Crystal record: Cs2Au2Zn2Te3Se (Cm)

Cs2Au2Zn2Te3Se was built from CsAuZnSe2 (Cmme; itself a constructed crystal) by replacing 75% of the Se by Te in an ordered pattern.

HSE06: hybrid DFT (our DFT code), gave the structure
r2SCAN: meta-GGA DFT (our DFT code), relaxed for itself
PET-MAD-S 1.6: machine-learned potential, relaxed for itself

Computing times, on virtual CPUs of a shared AMD EPYC server
Method | k-points | One run
HSE06 (our DFT code) | 3×3×3 | 1.7 min on 2 CPUs
r2SCAN (our DFT code) | 5×5×4 | 3.1 min on 1 CPU
r2SCAN+D4 (our DFT code) | 5×5×4 | 77 s on 1 CPU
DSH (VASP) | 3×3×2 | not given
PET-MAD-S 1.6 | n/a | under 1 s on 1 CPU
One run is the wall time to compute the 10-atom cell from scratch, at fixed geometry with those k-points, plus any analysis of its bands, orbitals and charges, which differs between methods. One run of DSH (VASP) leaves out the run for its permittivity. Semilocal runs correct the energies, forces and stresses of HSE06 (our DFT code) for a coarse k-mesh, and a single run's time leaves them out.

Spin-orbit coupling is left out of the properties listed below, though the crystal holds Te. The HSE06 k-mesh is coarse, which can put its gap about 0.05 eV off.

Monoclinic, Cm (No. 8), with a = 14.603 Å, b = 6.690 Å, c = 7.093 Å, β = 92.7°
Zn 4b (0.4981, 0.257, 0.006)
Te 2a (0.3946, 0, 0.793), 2a (0.6023, 0, 0.219), 2a (0.0980, 0, 0.792)
Se 2a (0.9049, 0, 0.185)
Cs 2a (0.2602, 0, 0.265), 2a (0.7475, 0, 0.745)
Au 2a (0.4992, 0, 0.507), 2a (0.9970, 0, 0.482)

Zn has 1 Se at 2.50 and 3 Te at 2.70 to 2.71 Å.

Property | Method and value
Band gap (eV) | HSE06 gives 2.40, r2SCAN gives 1.90
Formation energy (eV/atom) | HSE06 gives −0.751, r2SCAN gives −0.754, PET-MAD-S 1.6 gives −0.763
Volume per atom (Å³) | HSE06 gives 34.61, r2SCAN gives 33.74, PET-MAD-S 1.6 gives 33.47
Bulk modulus (GPa) | PET-MAD-S 1.6 gives 18
Harmonic-mean hole mass (m_e) | r2SCAN gives 0.62
Shear modulus (GPa) | PET-MAD-S 1.6 gives 7

In HSE06 the gap is indirect. The hybrid DSH in the program VASP disagrees on the band gap, giving 3.08 eV.

At 0 K, HSE06 finds no imaginary vibration at the zone centre.